Relaxed structures: Al0.0625Ga0.9375P/In0.1875Ga0.8125As0.375P0.625 on GaP(001)

Each layer is strained to the substrate's lattice, and an alloy is one quasirandom cell.

Bulk In0.1875Ga0.8125As0.375P0.625, strained in its (001) plane (6 As, 13 Ga, 3 In and 10 P atoms), relaxed in r2SCAN+rVV10:
32
Lattice="7.6863 0 0 0 7.6863 0 0 0 11.4868" pbc="T T T"
Ga 3.858 0.029 0.735
Ga 7.666 0.017 0.667
Ga 7.622 3.822 0.731
In 3.897 3.82 0.796
As 1.892 0.003 2.15
As 5.792 0.019 2.174
As 1.814 3.841 2.27
P 5.872 3.834 2.287
Ga 5.802 1.94 3.627
Ga 5.805 5.754 3.624
Ga 1.883 1.886 3.677
Ga 1.887 5.801 3.676
P 3.871 1.847 4.943
P 3.864 5.841 4.962
P 7.655 1.919 5.051
P 7.67 5.762 5.069
Ga 3.924 0.014 6.4
Ga 7.626 0.009 6.394
Ga 7.662 3.826 6.441
In 3.864 3.831 6.463
As 1.912 0.082 7.757
P 1.809 3.748 7.867
P 5.8 7.685 7.854
P 5.873 3.848 7.96
Ga 1.833 1.93 9.309
Ga 5.839 1.896 9.273
In 1.845 5.75 9.324
Ga 5.85 5.795 9.284
As 3.845 1.855 10.646
As 3.95 5.841 10.744
P 7.666 1.923 10.77
P 7.58 5.756 10.866

A superlattice of the two layers (2 Al, 9 As, 42 Ga, 4 In and 39 P atoms), relaxed in r2SCAN:
96
Lattice="7.6863 0 0 0 7.6863 0 0 0 33.549" pbc="T T T"
Ga 3.839 3.849 0.641
Ga 3.85 7.683 0.633
Ga 0.005 3.851 0.657
Al 7.682 7.683 0.685
P 1.927 3.849 2.017
P 5.76 3.847 2.009
P 1.935 7.684 2.015
P 5.753 7.685 2.024
Ga 1.929 1.923 3.376
Ga 5.758 1.927 3.377
Ga 1.929 5.767 3.383
Ga 5.758 5.762 3.382
P 0 1.922 4.734
P 3.843 1.925 4.744
P 0 5.766 4.738
P 3.843 5.764 4.748
Ga 3.843 0.002 6.105
Ga 7.685 0.002 6.101
Ga 0 3.843 6.099
Ga 3.842 3.843 6.104
P 1.921 0.001 7.465
P 5.764 0.001 7.466
P 1.923 3.843 7.46
P 5.762 3.843 7.461
Ga 1.924 1.926 8.823
Ga 5.761 1.925 8.825
Ga 1.924 5.761 8.823
Ga 5.761 5.762 8.824
P 0 1.929 10.179
P 3.841 1.922 10.194
P 0 5.757 10.18
P 3.841 5.765 10.194
Al 0.001 0 11.523
Ga 3.839 0.001 11.562
Ga 3.842 3.843 11.559
Ga 7.684 3.842 11.553
P 1.897 0.001 12.907
P 5.785 0.001 12.895
P 1.918 3.841 12.921
P 5.765 3.842 12.924
Ga 1.903 1.916 14.282
Ga 5.779 1.908 14.275
Ga 1.903 5.769 14.277
Ga 5.779 5.778 14.272
P 3.844 1.843 15.597
P 3.842 5.842 15.59
P 7.68 1.939 15.679
P 7.682 5.747 15.672
Ga 0.002 7.682 17.006
Ga 3.84 7.682 17.027
In 3.872 3.846 17.084
Ga 7.656 3.847 17.088
As 1.905 7.683 18.491
As 5.781 7.676 18.472
As 1.835 3.845 18.625
P 5.856 3.852 18.583
Ga 5.797 1.937 19.914
Ga 1.894 1.881 20.011
Ga 5.799 5.749 19.952
Ga 1.896 5.804 20.021
P 3.884 1.846 21.268
P 3.869 5.841 21.305
P 7.647 1.918 21.359
P 7.667 5.761 21.395
Ga 3.928 0.017 22.731
Ga 7.622 0.012 22.715
In 3.865 3.827 22.798
Ga 7.659 3.821 22.763
As 1.908 0.083 24.083
P 5.803 0 24.182
P 1.804 3.747 24.197
P 5.878 3.848 24.291
Ga 1.828 1.928 25.64
Ga 5.842 1.893 25.6
Ga 5.854 5.798 25.612
In 1.844 5.751 25.659
As 3.847 1.854 26.968
P 7.662 1.915 27.105
As 3.956 5.84 27.074
P 7.577 5.764 27.206
Ga 3.862 0.032 28.547
Ga 7.66 0.02 28.513
Ga 7.61 3.819 28.543
In 3.907 3.814 28.609
As 1.91 0.007 29.976
As 5.772 0.029 30.021
As 1.81 3.839 30.057
P 5.873 3.822 30.119
Ga 5.79 5.745 31.45
Ga 1.898 1.906 31.486
Ga 5.792 1.946 31.497
Ga 1.899 5.783 31.472
P 3.842 1.928 32.824
P 3.848 5.761 32.803
P 0.004 1.908 32.877
P 7.682 5.783 32.854
